Relaxed crystal structures

HgCdTe2 (P-4m2), relaxed in r2SCAN:
{"group": "P-4m2", "cell": {"a": 4.645, "c": 6.556}, "sites": [["Hg", "1a", 0, 0, 0], ["Cd", "1c", 0.5, 0.5, 0.5], ["Te", "2g", 0, 0.5, 0.2512]]}
